Relaxed structures: Im-3m Nb(110) on P-3m1 TiTe2(0001)

8 cells of Nb(110) on 5 of TiTe2(0001), with [001] along [1-100]; the film is strained by +1.5% and −0.6% in the plane and −0.9% along its normal. The learned potential PET-MAD placed the film on the substrate, for up to three pairs of terminations. DFT then relaxed up to 6 Å on each side of the interface, with the rest of the substrate held and the rest of the film rigid, and the same atoms of each slab alone.

The interface (Nb40Te20Ti10), relaxed in r2SCAN+rVV10:
70
Lattice="0 6.5512 0 -9.4558 -3.2756 0 0 0 35.84" pbc="T T F"
Te -7.571 -2.188 7.122
Te -5.68 1.087 7.122
Te -1.898 1.087 7.122
Te -3.789 4.363 7.122
Te -0.006 4.363 7.122
Ti -7.576 -0.014 8.839
Ti -3.793 -0.014 8.839
Ti -5.684 3.262 8.839
Ti -1.902 3.262 8.839
Ti -0.011 6.538 8.839
Te -5.681 -1.093 10.546
Te -7.572 2.182 10.546
Te -3.79 2.182 10.546
Te -0.007 2.182 10.546
Te -1.899 5.458 10.546
Te -3.798 4.34 13.677
Te -7.62 -2.202 13.769
Te -9.436 1.074 13.761
Te -5.716 1.063 13.754
Te -1.881 1.06 13.755
Ti -3.797 -0.05 15.347
Ti -7.572 -0.054 15.441
Ti -5.679 3.287 15.357
Ti -1.911 3.285 15.358
Ti -0.025 6.493 15.443
Te -3.793 2.153 17.006
Te -5.644 -1.129 17.235
Te -7.472 2.159 17.195
Te -0.117 2.164 17.193
Te -1.942 5.416 17.236
Nb -6.216 0.535 19.532
Nb -1.42 0.532 19.535
Nb -6.166 3.731 19.508
Nb -1.466 3.725 19.509
Nb -3.812 -1.117 19.583
Nb -8.648 2.152 19.738
Nb -8.444 -1.123 19.752
Nb -3.82 2.126 19.775
Nb -8.539 -2.783 21.92
Nb -6.148 -1.153 21.862
Nb -8.548 0.496 21.919
Nb -3.814 0.463 21.915
Nb -6.175 2.131 21.888
Nb -1.461 2.132 21.889
Nb -3.819 3.791 21.898
Nb -1.482 5.401 21.862
Nb -8.543 -1.154 24.19
Nb -3.815 -1.154 24.19
Nb -6.179 0.483 24.19
Nb -1.451 0.483 24.19
Nb -8.543 2.121 24.19
Nb -3.815 2.121 24.19
Nb -6.179 3.759 24.19
Nb -1.451 3.759 24.19
Nb -8.543 -2.795 26.518
Nb -6.179 -1.157 26.518
Nb -8.543 0.481 26.518
Nb -3.815 0.481 26.518
Nb -6.179 2.119 26.518
Nb -1.452 2.119 26.518
Nb -3.815 3.757 26.518
Nb -1.452 5.394 26.518
Nb -8.543 -1.162 28.728
Nb -3.815 -1.162 28.728
Nb -6.179 0.476 28.728
Nb -1.451 0.476 28.728
Nb -8.543 2.114 28.728
Nb -3.815 2.114 28.728
Nb -6.179 3.752 28.728
Nb -1.451 3.752 28.728

The strained slab of Im-3m Nb(110) alone (Nb40), relaxed in r2SCAN+rVV10:
40
Lattice="0 6.5512 0 -9.4558 -3.2756 0 0 0 22.4" pbc="T T F"
Nb -8.545 -1.18 6.663
Nb -3.814 -1.18 6.665
Nb -6.182 0.457 6.665
Nb -1.454 0.459 6.663
Nb -8.541 2.095 6.663
Nb -3.818 2.096 6.663
Nb -6.18 3.736 6.666
Nb -1.45 3.731 6.662
Nb -8.546 -2.808 8.874
Nb -6.181 -1.168 8.874
Nb -8.545 0.468 8.873
Nb -3.817 0.469 8.873
Nb -6.181 2.108 8.874
Nb -1.454 2.106 8.873
Nb -3.815 3.745 8.873
Nb -1.453 5.381 8.873
Nb -8.545 -1.161 11.201
Nb -3.817 -1.161 11.201
Nb -6.181 0.477 11.201
Nb -1.453 0.477 11.201
Nb -8.545 2.115 11.201
Nb -3.817 2.115 11.201
Nb -6.181 3.752 11.201
Nb -1.453 3.752 11.201
Nb -8.545 -2.801 13.528
Nb -6.181 -1.163 13.528
Nb -8.545 0.474 13.528
Nb -3.817 0.474 13.528
Nb -6.181 2.112 13.528
Nb -1.453 2.112 13.528
Nb -3.817 3.75 13.528
Nb -1.453 5.388 13.528
Nb -8.544 -1.168 15.738
Nb -3.817 -1.168 15.738
Nb -6.18 0.47 15.738
Nb -1.452 0.47 15.738
Nb -8.544 2.107 15.738
Nb -3.817 2.107 15.738
Nb -6.18 3.745 15.738
Nb -1.452 3.745 15.738
